Relaxed structures: Pnma GdAlO3(001) on P-4m2 AlInAs2(100) [zincblende (110)]

2 cells of GdAlO3(001) on 3 of AlInAs2(100), with [010] along [011]; the film is strained by −2.6% and −3.8% in the plane and +2.0% along its normal. The learned potential PET-MAD placed the film on the substrate, for up to three pairs of terminations. DFT then relaxed up to 6 Å on each side of the interface, with the rest of the substrate held and the rest of the film rigid, and the same atoms of each slab alone.

The interface (46 Al, 36 As, 28 Gd, 18 In and 84 O atoms), relaxed in r2SCAN+rVV10:
212
Lattice="4.1398 5.8982 0 -8.2796 5.8982 0 0 0 56" pbc="T T F"
As -2.072 4.077 6.805
As 2.068 4.076 6.805
As -2.072 9.975 6.805
In -4.142 5.458 7.459
In -0.002 5.458 7.459
In -4.142 11.356 7.459
Al -2.068 2.947 8.986
Al -6.208 8.846 8.986
Al -2.068 8.846 8.986
As 0.001 1.599 9.051
As -4.139 7.498 9.051
As 0.001 7.498 9.051
As -2.066 4.267 11.108
As 2.074 4.267 11.108
In -4.136 5.884 11.147
In 0.004 5.884 11.147
As -2.066 10.165 11.108
In -4.136 11.782 11.147
As 0 1.601 13.192
Al -2.07 2.949 13.192
Al 2.07 2.949 13.192
As -4.14 7.499 13.192
As 0 7.499 13.192
Al -2.07 8.847 13.192
In 0 0 15.262
As -2.07 4.297 15.262
As 2.07 4.297 15.262
In -4.14 5.898 15.262
In 0 5.898 15.262
As -2.07 10.195 15.262
As 0 1.601 17.332
Al -2.07 2.949 17.332
Al 2.07 2.949 17.332
As -4.14 7.499 17.332
As 0 7.499 17.332
Al -2.07 8.847 17.332
In 0 0 19.402
As -2.07 4.297 19.402
As 2.07 4.297 19.402
In -4.14 5.898 19.402
In 0 5.898 19.402
As -2.07 10.195 19.402
As 0 1.601 21.471
Al -2.07 2.949 21.471
Al 2.07 2.949 21.471
As -4.14 7.499 21.471
As 0 7.499 21.471
Al -2.07 8.847 21.471
In 0 0 23.541
As -2.07 4.297 23.541
As 2.07 4.297 23.541
In -4.14 5.898 23.541
In 0 5.898 23.541
As -2.07 10.195 23.541
As -4.152 7.524 25.539
Al -2.056 2.908 25.567
Al 2.075 2.979 25.643
As -0.021 7.51 25.622
Al -2.095 8.864 25.615
As 0.025 1.575 25.682
As -2.077 4.341 27.54
In -4.2 5.841 27.51
As 2.076 4.356 27.729
In 0.018 5.893 27.676
As -2.079 10.174 27.713
In -8.253 5.91 27.816
As -4.214 7.552 29.364
Al -2.183 2.967 29.506
Al -2.072 8.56 29.582
Al -6.184 8.812 29.736
As 0.023 7.344 29.842
As -0.016 1.711 29.913
O -2.088 3.675 31.117
O -4.589 5.315 31.43
O 1.826 5.459 31.446
O -2.284 8.708 31.361
O -6.076 8.849 31.622
Gd -0.216 4.697 32.065
O -2.109 6.121 32.078
Gd -4.067 7.368 32.205
Gd -2.211 1.602 32.327
Al -3.186 4.593 32.323
Al 0.996 1.647 32.36
Al -1.146 7.606 32.424
Al 2.929 4.57 32.496
Gd -6.231 4.631 32.553
O -8.213 5.951 32.634
O -4.107 3.035 32.756
O 0.162 2.661 33.547
O -0.021 6.469 33.475
O -6.032 6.978 33.54
O -4.267 9.381 33.497
O -1.897 4.092 33.654
O -3.978 5.424 33.936
O -2.095 8.023 33.939
O 2.082 4.985 34.016
O -2.03 1.599 34.598
O -6.282 4.596 34.764
Al -1.097 3.147 34.988
Gd -2.015 5.982 34.99
Al 0.998 6.055 35.038
Gd -0.154 0.202 35.065
Gd 2.081 3.013 35.06
Gd -4.277 3.224 35.066
Al -5.218 6.08 35.088
Al -3.181 8.995 35.056
O -0.05 4.596 35.451
O -4.242 7.572 35.456
O -2.384 3.693 36.243
O -6.535 6.675 36.228
O -0.013 7.123 36.187
O -4.206 10.051 36.205
O -0.292 2.208 36.444
O -4.473 5.188 36.571
O 2.067 5.68 36.57
O -2.092 8.608 36.568
O 1.955 3.165 37.31
O -2.185 6.114 37.31
Al 0.997 1.641 37.708
Gd -2.264 1.744 37.698
Gd 0.118 4.487 37.724
Al -3.143 4.591 37.708
Al 3.067 4.591 37.709
Gd -6.404 4.693 37.698
Gd -4.022 7.436 37.724
Al -1.073 7.54 37.709
O 0.039 0.118 38.109
O -4.101 3.067 38.109
O -1.759 3.952 38.828
O -5.899 6.901 38.828
O -0.043 6.468 38.854
O -4.183 9.417 38.854
O 0.311 2.477 39.25
O 2.028 4.994 39.224
O -3.829 5.426 39.25
O -2.111 7.943 39.224
O -2.032 1.593 39.969
O -6.171 4.542 39.969
Gd -0.195 0.269 40.38
Al -1.073 3.117 40.369
Gd -4.335 3.219 40.38
Gd -1.953 5.962 40.355
Al -5.213 6.066 40.369
Al 0.997 6.066 40.369
Gd -6.092 8.911 40.355
Al -3.143 9.015 40.369
O -0.115 4.64 40.768
O -4.255 7.589 40.768
O -2.458 3.756 41.486
O -6.598 6.705 41.486
O -0.034 7.137 41.512
O -4.174 10.086 41.512
O -0.388 2.282 41.909
O -4.527 5.231 41.909
O 2.035 5.663 41.883
O -2.105 8.613 41.883
O 1.955 3.165 42.627
O -2.185 6.114 42.627
Al 0.997 1.641 43.025
Gd -2.264 1.744 43.015
Gd 0.118 4.487 43.041
Al -3.143 4.591 43.025
Al 3.067 4.591 43.026
Gd -6.404 4.693 43.015
Gd -4.022 7.436 43.041
Al -1.073 7.54 43.026
O 0.039 0.118 43.426
O -4.101 3.067 43.426
O -1.771 3.972 44.135
O -0.044 6.446 44.142
O -5.911 6.921 44.135
O -4.184 9.396 44.142
O 0.306 2.52 44.549
O 2.012 4.961 44.542
O -3.834 5.469 44.549
O -2.128 7.91 44.542
O -2.017 1.579 45.238
O -6.156 4.528 45.238
Gd -0.185 0.275 45.659
Al -1.064 3.11 45.673
Gd -4.325 3.224 45.659
Gd -1.992 5.985 45.7
Al -5.204 6.059 45.673
Al 1.007 6.066 45.675
Gd -6.131 8.934 45.7
Al -3.132 9.015 45.675
O -0.135 4.664 46.105
O -4.274 7.613 46.105
O -2.44 3.732 46.728
O -6.579 6.681 46.728
O -0.031 7.164 46.73
O -4.171 10.114 46.73
O -0.276 2.263 47.189
O -4.416 5.212 47.189
O 2.067 5.603 47.189
O -2.073 8.552 47.189
O 1.913 3.207 48.238
O -2.227 6.156 48.238
Al -3.055 4.43 48.276
Gd 0.023 4.558 48.336
Al -7.195 7.379 48.276
Gd -4.117 7.507 48.336
Al -0.889 7.518 48.278
Al -5.029 10.467 48.278
Gd -2.074 1.624 48.502
Gd -6.214 4.574 48.502
O -0.228 0.307 48.876
O -4.368 3.256 48.876
O -1.712 3.665 49.257
O 0.273 6.5 49.259
O -5.852 6.614 49.257
O -3.866 9.45 49.259

The strained slab of Pnma GdAlO3(001) alone (28 Al, 28 Gd and 84 O atoms), relaxed in r2SCAN+rVV10:
140
Lattice="4.1398 5.8982 0 -8.2796 5.8982 0 0 0 32" pbc="T T F"
O -0.43 2.594 7.037
O -4.57 5.543 7.037
O 1.71 5.638 7.037
O -2.429 8.587 7.037
O -1.927 5.95 7.492
O -6.067 8.899 7.493
Gd -0.068 4.618 7.886
Gd -4.208 7.567 7.886
Gd -2.171 1.69 7.986
Al 0.887 1.829 8.032
Gd -6.311 4.638 7.986
Al 2.867 4.648 8.033
Al -3.253 4.778 8.033
Al -1.273 7.596 8.033
O 0.056 0.113 8.056
O -4.084 3.062 8.056
O -1.951 3.995 9.188
O -0.103 6.617 9.185
O -6.091 6.944 9.188
O -4.243 9.566 9.184
O 0.23 2.551 9.553
O 1.977 5.033 9.556
O -3.91 5.501 9.553
O -2.163 7.983 9.556
O -2.037 1.605 10.263
O -6.177 4.555 10.263
Gd -0.129 0.248 10.613
Gd -4.269 3.197 10.612
Al -1.098 3.145 10.68
Gd 2.132 3.058 10.686
Gd -2.007 6.008 10.686
Al -5.238 6.094 10.68
Al 0.978 6.098 10.678
Al -3.162 9.047 10.677
O -0.123 4.667 11.072
O -4.263 7.617 11.072
O -2.43 3.732 11.834
O -6.569 6.682 11.834
O -0.015 7.166 11.838
O -4.155 10.115 11.838
O -0.343 2.271 12.184
O -4.483 5.22 12.184
O 2.053 5.677 12.179
O -2.086 8.627 12.179
O 1.951 3.187 12.942
O -2.189 6.136 12.942
Al 0.993 1.663 13.341
Gd -2.268 1.766 13.33
Al -3.147 4.612 13.341
Al 3.063 4.613 13.341
Gd -6.408 4.715 13.33
Al -1.077 7.562 13.341
Gd 0.114 4.509 13.356
Gd -4.026 7.458 13.356
O 0.035 0.139 13.741
O -4.105 3.088 13.741
O -1.763 3.974 14.46
O -0.047 6.49 14.487
O -5.903 6.923 14.46
O -4.187 9.439 14.487
O 0.307 2.498 14.882
O 2.024 5.015 14.856
O -3.833 5.447 14.882
O -2.116 7.964 14.856
O -2.036 1.615 15.601
O -6.176 4.564 15.601
Gd -0.199 0.291 16.012
Al -1.078 3.138 16.002
Gd -4.339 3.24 16.012
Gd -1.957 5.984 15.988
Al -5.217 6.087 16.002
Al 0.992 6.087 16.001
Gd -6.097 8.933 15.988
Al -3.147 9.037 16.001
O -0.119 4.661 16.4
O -4.259 7.61 16.4
O -2.462 3.778 17.118
O -6.602 6.727 17.118
O -0.038 7.159 17.144
O -4.178 10.108 17.144
O -0.392 2.303 17.541
O -4.532 5.253 17.541
O 2.031 5.685 17.515
O -2.109 8.634 17.515
O 1.951 3.187 18.259
O -2.189 6.136 18.259
Gd -2.268 1.766 18.647
Gd -6.408 4.715 18.647
Al 0.993 1.663 18.658
Gd 0.114 4.509 18.673
Al -3.147 4.612 18.658
Al 3.063 4.613 18.658
Gd -4.026 7.458 18.673
Al -1.077 7.562 18.658
O 0.035 0.139 19.058
O -4.105 3.088 19.058
O -1.775 3.994 19.767
O -0.048 6.468 19.774
O -5.915 6.943 19.767
O -4.188 9.417 19.774
O 0.302 2.541 20.181
O 2.008 4.983 20.174
O -3.838 5.49 20.181
O -2.132 7.932 20.174
O -2.021 1.601 20.871
O -6.16 4.55 20.871
Gd -0.189 0.297 21.292
Al -1.069 3.131 21.305
Gd 2.144 3.057 21.332
Gd -4.329 3.246 21.292
Gd -1.996 6.006 21.332
Al -5.208 6.08 21.305
Al 1.003 6.087 21.308
Al -3.137 9.036 21.308
O -0.139 4.686 21.738
O -4.278 7.635 21.738
O -2.444 3.754 22.361
O -6.584 6.703 22.361
O -0.035 7.186 22.362
O -4.175 10.135 22.362
O -0.28 2.284 22.821
O -4.42 5.234 22.821
O 2.063 5.625 22.821
O -2.077 8.574 22.821
O 1.909 3.229 23.871
Al -3.059 4.452 23.909
O -2.231 6.178 23.871
Al -7.199 7.401 23.909
Al -0.893 7.539 23.91
Al -5.033 10.488 23.91
Gd 0.019 4.58 23.968
Gd -4.121 7.529 23.968
Gd -2.078 1.646 24.134
Gd -6.218 4.595 24.134
O -0.232 0.328 24.508
O -4.372 3.277 24.508
O -1.716 3.687 24.89
O 0.269 6.522 24.892
O -5.856 6.636 24.89
O -3.871 9.471 24.892

The strained slab of Pnma GdAlO3(001) alone (28 Al, 28 Gd and 84 O atoms), relaxed in r2SCAN+rVV10:
140
Lattice="4.1398 5.8982 0 -8.2796 5.8982 0 0 0 32" pbc="T T F"
O -2.52 4.832 6.965
O 2.437 5.913 6.995
O -6.66 7.781 6.965
O -1.702 8.862 6.995
O -0.002 5.33 7.577
O -4.142 8.279 7.577
Gd 2.007 3.886 7.86
Gd -2.133 6.835 7.86
Gd -0.028 0.92 8.021
Gd -4.168 3.87 8.021
Al -1.213 4.069 8.001
Al 1.141 6.67 8.027
Al -5.353 7.018 8.001
Al -2.998 9.619 8.027
O -2.088 2.423 8.094
O -6.228 5.372 8.094
O -0.247 7.476 9.061
O -4.386 10.425 9.061
O 0.138 3.283 9.185
O -4.002 6.232 9.185
O -1.867 4.765 9.5
O -6.007 7.714 9.5
O 1.796 6.063 9.601
O -2.344 9.012 9.601
O -0.033 0.95 10.31
O -4.173 3.9 10.31
Gd -2.002 2.41 10.61
Gd -6.142 5.359 10.61
Al 1.033 2.402 10.678
Al -3.107 5.351 10.678
Gd -0.052 5.397 10.682
Al 3.1 5.366 10.682
Gd -4.192 8.346 10.682
Al -1.039 8.315 10.682
O 2.051 3.897 11.04
O -2.089 6.846 11.04
O 0.293 7.66 11.79
O -3.847 10.609 11.79
O -2.208 4.35 11.967
O -6.347 7.299 11.967
O -0.14 2.901 12.053
O -4.28 5.85 12.053
O 2.364 6.218 12.22
O -1.776 9.167 12.22
O 0.048 5.324 12.943
O -4.092 8.274 12.943
Gd 0.127 0.847 13.331
Gd -4.013 3.796 13.331
Al -1.064 3.899 13.341
Al -5.204 6.848 13.341
Al 1.006 6.848 13.341
Al -3.134 9.797 13.341
Gd 1.884 4.002 13.356
Gd -2.255 6.951 13.356
O -2.176 2.474 13.742
O -6.316 5.423 13.742
O -2.094 4.971 14.487
O -0.378 7.486 14.46
O -6.234 7.92 14.487
O -4.518 10.436 14.46
O -0.026 3.496 14.857
O 1.692 6.013 14.882
O -4.166 6.445 14.857
O -2.448 8.962 14.882
O -0.106 0.998 15.602
O -4.245 3.947 15.602
Gd -1.942 2.322 16.013
Al 1.006 2.424 16.002
Gd -6.082 5.271 16.013
Al -3.134 5.373 16.002
Al 3.076 5.373 16.002
Gd -0.184 5.476 15.988
Al -1.064 8.322 16.002
Gd -4.324 8.426 15.988
O 2.118 3.85 16.401
O -2.022 6.799 16.401
O -2.103 4.301 17.144
O -6.243 7.251 17.144
O 0.32 7.683 17.119
O -3.819 10.632 17.119
O -0.033 2.826 17.516
O -4.173 5.775 17.516
O 2.39 6.208 17.541
O -1.75 9.157 17.541
O 0.048 5.324 18.259
O -4.092 8.274 18.259
Gd 0.127 0.847 18.648
Gd -4.013 3.796 18.648
Al -1.064 3.899 18.658
Gd 1.884 4.002 18.673
Al -5.204 6.848 18.658
Al 1.006 6.848 18.658
Gd -2.255 6.951 18.673
Al -3.134 9.797 18.658
O -2.176 2.474 19.059
O -6.316 5.423 19.059
O -0.389 7.484 19.742
O -4.529 10.433 19.742
O -2.019 4.943 19.876
O -6.159 7.893 19.876
O 0.064 3.502 20.068
O -4.076 6.452 20.068
O 1.684 6.03 20.227
O -2.456 8.979 20.227
O -0.068 0.968 20.879
O -4.208 3.917 20.879
Gd -2.027 2.38 21.302
Al 0.987 2.435 21.298
Gd -6.167 5.329 21.302
Al -3.153 5.384 21.298
Gd -0.156 5.42 21.348
Al 3.058 5.386 21.302
Al -1.082 8.335 21.302
Gd -4.296 8.369 21.348
O 2.078 3.878 21.709
O -2.061 6.827 21.709
O 0.27 7.646 22.344
O -3.87 10.596 22.344
O -0.243 2.916 22.517
O -4.383 5.865 22.517
O -2.225 4.432 22.687
O -6.365 7.381 22.687
O 2.316 6.234 22.951
O -1.823 9.184 22.951
O -0.029 5.367 23.84
O -4.168 8.316 23.84
Al 0.907 7.036 23.934
Al -3.232 9.985 23.934
Al -0.882 3.71 23.962
Gd 2.069 3.963 23.956
Al -5.022 6.659 23.962
Gd -2.07 6.912 23.956
Gd 0.076 0.964 24.094
Gd -4.064 3.913 24.094
O -2.129 2.511 24.441
O -6.269 5.46 24.441
O -0.416 7.789 24.946
O -4.556 10.738 24.946
O 0.471 2.945 24.983
O -3.669 5.894 24.983

The interface (46 Al, 36 As, 28 Gd, 18 In and 84 O atoms), relaxed in r2SCAN+rVV10:
212
Lattice="4.1398 5.8982 0 -8.2796 5.8982 0 0 0 56" pbc="T T F"
As -0.004 1.471 6.593
As -4.144 7.369 6.593
As -0.004 7.369 6.593
Al -2.074 2.555 7.335
Al -6.213 8.454 7.335
Al -2.074 8.454 7.335
In 0.002 0.035 8.824
In -4.138 5.933 8.824
In 0.002 5.933 8.824
As -2.07 4.321 9.003
As 2.07 4.321 9.003
As -2.069 10.219 9.003
As 0 1.577 10.99
Al -2.07 2.933 11.045
As -4.14 7.475 10.99
As 0 7.475 10.99
Al -6.21 8.831 11.045
Al -2.07 8.831 11.045
In 0 0 13.088
As -2.07 4.297 13.088
As 2.07 4.297 13.088
In -4.14 5.898 13.088
In 0 5.898 13.088
As -2.07 10.195 13.088
As 0 1.601 15.158
Al -2.07 2.949 15.158
Al 2.07 2.949 15.158
As -4.14 7.499 15.158
As 0 7.499 15.158
Al -2.07 8.847 15.158
In 0 0 17.228
As -2.07 4.297 17.228
As 2.07 4.297 17.228
In -4.14 5.898 17.228
In 0 5.898 17.228
As -2.07 10.195 17.228
As 0 1.601 19.298
Al -2.07 2.949 19.298
Al 2.07 2.949 19.298
As -4.14 7.499 19.298
As 0 7.499 19.298
Al -2.07 8.847 19.298
In 0 0 21.367
As -2.07 4.297 21.367
As 2.07 4.297 21.367
In -4.14 5.898 21.367
In 0 5.898 21.367
As -2.07 10.195 21.367
As 0 1.601 23.437
Al -2.07 2.949 23.437
Al 2.07 2.949 23.437
As -4.14 7.499 23.437
As 0 7.499 23.437
Al -2.07 8.847 23.437
In -4.114 5.834 25.448
As -2.108 10.252 25.412
As 2.052 4.308 25.487
In 0.013 5.907 25.508
In -0.057 0.085 25.604
As -2.037 4.257 25.581
As -4.162 7.622 27.343
Al -1.996 8.772 27.337
Al 2.022 2.934 27.522
As 0.08 7.465 27.619
As -0.063 1.605 27.813
Al -2.125 3.086 27.806
In -4.391 5.993 29.272
As -1.862 9.943 29.358
In 0.129 5.629 29.494
In -3.996 11.315 29.502
As 2.131 3.959 29.707
As -2.275 4.624 29.828
O -5.164 6.14 31.476
O 0.829 5.971 31.552
O -0.87 2.939 31.652
O -3.205 8.786 31.718
O -7.823 5.617 31.908
O 0.573 8.435 32.144
Gd -5.434 3.918 32.245
Al -2.278 3.82 32.505
Gd 0.795 3.92 32.545
Gd -1.447 1.051 32.553
Al -6.484 6.769 32.602
Gd -3.376 6.823 32.609
Al -4.338 9.792 32.647
Al -0.215 6.886 32.706
O -1.402 5.47 32.818
O -5.62 8.409 32.816
O -3.645 4.563 33.698
O 2.816 4.946 33.712
O -1.36 7.91 33.724
O 0.49 1.544 33.788
O -5.795 5.925 34.023
O -1.661 3.051 34.107
O 0.748 6.473 34.146
O -3.473 9.44 34.196
O 0.652 3.969 34.84
O -3.528 6.935 34.846
Al -0.332 2.451 35.246
Gd -3.563 2.578 35.238
Gd -1.28 5.315 35.227
Al -4.482 5.391 35.209
Gd -5.433 8.294 35.221
Al -2.415 8.37 35.245
Al 1.742 5.399 35.262
Gd -7.675 5.501 35.27
O -1.313 0.936 35.649
O -5.456 3.891 35.655
O 0.981 1.875 36.429
O 2.739 4.34 36.409
O -3.157 4.808 36.396
O -1.41 7.283 36.397
O -1.093 3.342 36.741
O -5.247 6.287 36.715
O 0.655 5.809 36.754
O -3.477 8.76 36.771
O -3.381 2.409 37.511
O -7.521 5.358 37.511
Gd 0.838 3.83 37.899
Al -2.423 3.933 37.91
Gd -3.302 6.779 37.899
Al -6.562 6.882 37.91
Al -0.353 6.882 37.91
Gd 2.596 6.985 37.925
Al -4.493 9.831 37.91
Gd -1.544 9.934 37.925
O -1.465 5.457 38.31
O -5.605 8.406 38.31
O 0.333 1.622 39.029
O -3.807 4.571 39.029
O 2.757 5.004 39.056
O -1.383 7.954 39.056
O 0.685 6.479 39.425
O -3.454 9.428 39.425
O -1.737 3.098 39.451
O -5.877 6.047 39.451
O 0.606 3.981 40.17
O -3.534 6.93 40.17
Al -0.352 2.458 40.57
Gd -1.231 5.305 40.581
Al -4.492 5.407 40.57
Al 1.717 5.407 40.57
Gd -5.37 8.254 40.581
Al -2.422 8.356 40.57
Gd 0.527 8.46 40.556
Gd -3.613 11.409 40.556
O -1.311 0.935 40.969
O -5.45 3.884 40.969
O 1.032 1.818 41.687
O 2.748 4.335 41.713
O -3.108 4.768 41.687
O -1.392 7.285 41.713
O -1.038 3.292 42.11
O 0.679 5.809 42.084
O -5.178 6.242 42.11
O -3.461 8.758 42.084
O -3.381 2.409 42.828
O -7.521 5.358 42.828
Gd 0.838 3.83 43.216
Al -2.423 3.933 43.227
Gd -3.302 6.779 43.216
Al -6.562 6.882 43.227
Al -0.353 6.882 43.227
Gd 2.596 6.985 43.242
Al -4.493 9.831 43.227
Gd -1.544 9.934 43.242
O -1.465 5.457 43.627
O -5.605 8.406 43.627
O 0.345 1.602 44.336
O -3.794 4.551 44.336
O 2.758 5.026 44.343
O -1.382 7.975 44.343
O -1.732 3.055 44.75
O -5.872 6.004 44.75
O 0.702 6.511 44.743
O -3.438 9.46 44.743
O 0.591 3.995 45.44
O -3.549 6.944 45.44
Al -0.361 2.465 45.874
Gd -1.241 5.299 45.861
Al -4.501 5.414 45.874
Al 1.707 5.407 45.876
Gd -5.381 8.248 45.861
Al -2.433 8.356 45.876
Gd 0.566 8.437 45.901
Gd -3.574 11.386 45.901
O 2.848 6.809 46.307
O -1.291 9.758 46.307
O 1.014 1.842 46.93
O 2.745 4.308 46.931
O -3.126 4.791 46.93
O -1.395 7.257 46.931
O -1.15 3.311 47.39
O 0.647 5.869 47.39
O -5.29 6.261 47.39
O -3.493 8.819 47.39
O 0.801 8.265 48.44
O -3.339 11.214 48.44
Al -2.511 4.093 48.477
Al -0.537 6.904 48.479
Gd 2.691 6.914 48.537
Al -6.651 7.043 48.477
Al -4.676 9.853 48.479
Gd -1.449 9.863 48.537
Gd 0.648 3.95 48.703
Gd -3.492 6.899 48.703
O -1.198 5.268 49.077
O -5.337 8.217 49.077
O 0.286 1.909 49.459
O -3.853 4.858 49.459
O 2.441 4.972 49.46
O -1.699 7.921 49.46
